Relaxed point defects in MgB2 (P6/mmm)

Each is one defect in a periodic cell, named by the atoms that it adds and removes. Nearby atoms may have rearranged, and its site needn't be the most stable one. Unless it was free, the lattice is the bulk crystal's, which may come from another functional.

Si in place of one Mg atom (B48Mg23Si), relaxed in r2SCAN:
72
Lattice="6.1355 0 -7.0274 -3.0677 5.3135 -7.0274 3.0677 5.3135 7.0274" pbc="T T T"
Si 3.071 5.315 -13.667
Mg 3.071 5.315 -10.496
B 3.071 3.545 -8.789
B 1.538 4.43 -8.789
B 4.605 4.43 -8.789
B 1.537 6.201 -8.789
B 4.605 6.201 -8.789
B 3.072 7.086 -8.789
Mg 1.537 2.658 -7.031
Mg 4.603 2.662 -7.043
Mg 0.008 5.316 -7.043
Mg 3.071 5.315 -7.028
Mg 4.603 7.969 -7.043
B 4.608 0.886 -5.284
B 3.076 1.772 -5.293
B 6.138 1.77 -5.284
B 0 3.548 -5.293
B 3.073 3.541 -5.28
B 6.138 3.539 -5.293
B -1.533 4.432 -5.284
B 1.533 4.43 -5.28
B 4.607 4.426 -5.28
B -1.533 6.199 -5.284
B 1.533 6.201 -5.28
B 4.607 6.205 -5.28
B 0 7.083 -5.293
B 3.073 7.09 -5.28
B 6.138 7.091 -5.293
B 3.076 8.859 -5.294
B 6.139 8.861 -5.284
B 4.608 9.745 -5.284
Mg 3.069 0.002 -3.513
Mg -1.529 2.657 -3.513
Mg 1.54 2.663 -3.524
Mg 4.601 2.665 -3.511
Mg 0.011 5.316 -3.511
Mg 3.071 5.316 -3.525
Mg 6.134 5.315 -3.523
Mg 1.54 7.968 -3.524
Mg 4.601 7.966 -3.512
B 3.062 1.77 -1.751
B 0.005 3.535 -1.751
B 3.071 3.548 -1.759
B 6.146 3.551 -1.75
B 1.54 4.431 -1.759
B 4.603 4.431 -1.758
B 1.54 6.2 -1.759
B 4.602 6.199 -1.758
B 0.006 7.096 -1.75
B 3.071 7.083 -1.759
B 6.146 7.08 -1.751
B 3.062 8.861 -1.751
B 1.532 0.884 -1.747
B 0.004 1.766 -1.748
B 7.679 4.433 -1.747
B 7.679 6.198 -1.747
B 0.003 8.865 -1.747
B 1.532 9.747 -1.747
Mg 1.539 2.662 -0.014
Mg 4.605 2.659 -0.004
Mg 0.004 5.315 -0.004
Mg 3.071 5.315 0.002
Mg 6.135 5.315 -0.013
Mg 1.539 7.969 -0.014
B 3.07 3.543 1.756
B 1.537 4.428 1.756
B 4.607 4.43 1.756
B 1.537 6.203 1.756
B 4.607 6.2 1.756
B 3.07 7.088 1.756
Mg 1.539 2.661 3.515
Mg 3.071 5.315 3.523
